Relaxed structures: P-3m1 SiTe2(0001) on Im-3m W(111)

4 cells of SiTe2(0001) on 3 of W(111), with [2-1-10] along [1-21]; the film is strained by +2.2% and +2.2% in the plane and −2.9% along its normal. The learned potential PET-MAD placed the film on the substrate, for up to three pairs of terminations. DFT then relaxed up to 6 Å on each side of the interface, with the rest of the substrate held and the rest of the film rigid, and the same atoms of each slab alone.

The interface (8 Si, 16 Te and 39 W atoms), relaxed in r2SCAN+rVV10:
63
Lattice="0 7.7376 0 -6.7009 -3.8688 0 0 0 35.84" pbc="T T F"
W -4.463 -0.004 6.72
W -6.696 3.865 6.72
W -2.229 3.865 6.72
W -6.694 1.286 7.45
W -2.227 1.286 7.45
W -4.461 5.154 7.45
W -6.697 -1.295 8.238
W -4.463 2.573 8.238
W -2.229 6.442 8.238
W -4.463 -0.002 9.208
W -6.697 3.867 9.208
W -2.23 3.867 9.208
W -6.698 1.288 10.123
W -2.231 1.288 10.123
W -4.464 5.157 10.123
W -6.699 -1.29 11.034
W -4.465 2.579 11.034
W -2.232 6.447 11.034
W -4.467 0 11.956
W 0 0 11.956
W -2.234 3.869 11.956
W -4.461 -2.576 12.886
W -2.24 1.293 12.886
W 0.001 5.152 12.885
W -2.241 -1.292 13.771
W -4.462 2.575 13.771
W 0 2.588 13.768
W 0.001 0 14.63
W -4.467 -0.001 14.728
W -2.232 3.868 14.734
W -2.228 1.289 15.611
W -4.473 5.154 15.608
W -0.003 5.166 15.608
W -6.695 -1.298 16.496
W -2.227 -1.28 16.497
W -4.477 2.578 16.495
W -6.699 -3.866 17.18
W -4.468 0.001 17.343
W -2.238 3.87 17.369
Te -3.42 2.014 19.118
Te -0.036 3.776 19.113
Te -3.255 5.822 19.118
Te -0.007 0.003 19.71
Si -1.005 2.003 21.21
Si -4.474 3.749 21.212
Si -1.235 5.883 21.215
Si -4.477 0.01 21.44
Te -2.234 3.879 22.672
Te -5.563 -1.978 22.778
Te -2.211 0.058 22.774
Te -5.646 1.947 22.777
Te -3.357 -1.924 26.134
Te -0.007 0.01 26.134
Te -3.357 1.945 26.134
Te -0.007 3.879 26.134
Si -4.477 0.012 27.738
Si -1.127 1.946 27.738
Si -4.477 3.881 27.738
Si -1.127 5.815 27.738
Te -5.594 -1.922 29.315
Te -2.244 0.013 29.315
Te -5.594 1.947 29.315
Te -2.244 3.881 29.315

The strained slab of P-3m1 SiTe2(0001) alone (8 Si and 16 Te atoms), relaxed in r2SCAN+rVV10:
24
Lattice="0 7.7376 0 -6.7009 -3.8688 0 0 0 23.04" pbc="T T F"
Te -6.692 -3.864 6.614
Te -3.342 -1.93 6.615
Te -6.692 0.004 6.615
Te -3.342 1.938 6.616
Si -4.455 0.012 8.199
Si -1.105 1.946 8.198
Si -4.455 3.881 8.197
Si -1.103 5.815 8.197
Te -5.57 -1.921 9.786
Te -2.22 0.012 9.787
Te -5.57 1.948 9.785
Te -2.22 3.884 9.786
Te -3.354 1.928 13.086
Te -0.004 3.862 13.086
Te -3.354 5.797 13.086
Te -0.004 7.731 13.086
Si -4.474 -0.005 14.691
Si -1.123 1.93 14.691
Si -4.474 3.864 14.691
Si -1.123 5.799 14.691
Te -5.591 -1.938 16.267
Te -2.24 -0.004 16.267
Te -5.591 1.93 16.267
Te -2.24 3.865 16.267
